Relaxed structures: GaAs0.25P0.75/In0.0625Al0.9375As0.3125P0.6875 on In0.1875Ga0.8125P(001)

Each layer is strained to the substrate's lattice, and an alloy is one quasirandom cell.

Bulk In0.0625Al0.9375As0.3125P0.6875, strained in its (001) plane (15 Al, 5 As, 1 In and 11 P atoms), relaxed in r2SCAN+rVV10:
32
Lattice="7.805 0 0 0 7.805 0 0 0 11.16" pbc="T T T"
Al 3.905 3.898 0.618
Al 3.943 0.004 0.652
Al 7.803 3.945 0.659
Al 7.763 7.764 0.692
As 1.975 0.001 2.066
P 5.828 0 2.07
As 1.966 3.897 2.091
As 5.839 3.897 2.094
Al 1.969 1.932 3.538
Al 5.835 1.894 3.502
Al 2.019 5.866 3.509
Al 5.787 5.904 3.473
P 7.797 1.846 4.832
As 7.797 5.957 4.829
P 3.91 1.946 4.918
P 3.912 5.859 4.922
Al 0 0.039 6.334
Al 3.908 3.906 6.285
In 7.8 3.865 6.324
Al 3.903 7.802 6.29
P 1.965 0 7.673
P 5.839 0 7.673
P 2.063 3.909 7.758
P 5.741 3.909 7.757
Al 5.794 1.937 9.043
Al 2.013 1.932 9.052
Al 1.969 5.878 9.08
Al 5.837 5.872 9.071
As 7.8 1.944 10.427
P 7.799 5.864 10.425
P 3.909 1.932 10.452
P 3.909 5.873 10.451

A superlattice of the two layers (23 Al, 15 As, 24 Ga, 1 In and 33 P atoms), relaxed in r2SCAN:
96
Lattice="7.805 0 0 0 7.805 0 0 0 33.1277" pbc="T T T"
Ga 3.945 7.804 0.639
Ga 7.759 0.045 0.691
Ga 3.918 3.906 0.667
Ga 7.792 3.862 0.721
As 1.967 0.005 2.046
P 1.969 3.899 2.033
P 5.835 0.005 2.05
P 5.837 3.897 2.053
Ga 2.009 1.998 3.423
Ga 5.8 1.952 3.395
Ga 1.954 5.809 3.427
Ga 5.848 5.853 3.397
P 3.91 1.959 4.805
As 7.801 1.957 4.783
P 3.907 5.846 4.761
P 7.798 5.845 4.755
Ga 3.909 3.922 6.134
Ga 0.001 7.748 6.15
Ga 3.902 7.786 6.122
Ga 7.798 3.957 6.16
P 1.956 3.928 7.484
P 5.848 3.928 7.484
P 1.958 7.777 7.482
P 5.848 7.777 7.483
Ga 1.951 1.949 8.783
Ga 5.854 1.957 8.777
Ga 5.846 5.844 8.865
Ga 1.958 5.853 8.871
As 3.907 1.958 10.218
As 7.801 1.957 10.215
P 3.907 5.844 10.216
P 7.8 5.844 10.212
Ga 0.004 3.948 11.623
Ga 3.899 3.955 11.623
Ga 3.944 7.75 11.583
Ga 7.762 7.755 11.587
P 1.953 3.93 12.982
P 5.852 3.927 12.958
As 1.954 7.78 12.972
P 5.85 7.777 12.965
Ga 1.983 1.989 14.327
Ga 5.824 1.956 14.268
Ga 5.854 5.845 14.345
Ga 1.949 5.819 14.403
P 3.923 1.958 15.671
As 7.786 1.951 15.714
P 3.921 5.844 15.718
P 7.785 5.85 15.735
Al 3.946 0.013 17.031
Al 3.918 3.885 17.047
Al 7.79 3.939 17.112
Al 7.76 7.764 17.124
As 1.988 0.005 18.469
P 5.814 0.004 18.481
As 1.972 3.89 18.512
As 5.832 3.891 18.539
Al 5.831 1.886 19.929
Al 2.025 5.869 19.916
Al 5.78 5.911 19.89
Al 1.972 1.927 19.955
P 7.799 1.842 21.247
As 7.8 5.961 21.234
P 3.908 1.943 21.34
P 3.909 5.861 21.338
Al 0.001 0.037 22.746
Al 3.907 3.907 22.701
In 7.799 3.869 22.733
Al 3.901 7.801 22.705
P 1.966 7.804 24.082
P 5.839 7.804 24.082
P 2.063 3.909 24.172
P 5.74 3.909 24.172
Al 2.015 1.928 25.459
Al 5.791 1.934 25.453
Al 1.972 5.882 25.488
Al 5.833 5.876 25.482
As 7.802 1.941 26.826
P 7.801 5.87 26.825
P 3.908 1.922 26.864
P 3.907 5.886 26.866
Al 0.004 3.947 28.203
Al 3.9 3.899 28.171
Al 3.941 0.006 28.251
Al 7.765 7.766 28.254
As 1.963 3.9 29.64
As 5.844 3.9 29.62
As 1.954 0.005 29.657
P 5.85 0.004 29.653
Al 5.81 5.882 31.021
Al 5.857 1.926 31.052
Al 1.948 1.954 31.108
Al 1.999 5.852 31.077
P 3.92 1.956 32.426
P 7.787 1.959 32.438
As 7.789 5.848 32.437
P 3.923 5.851 32.432
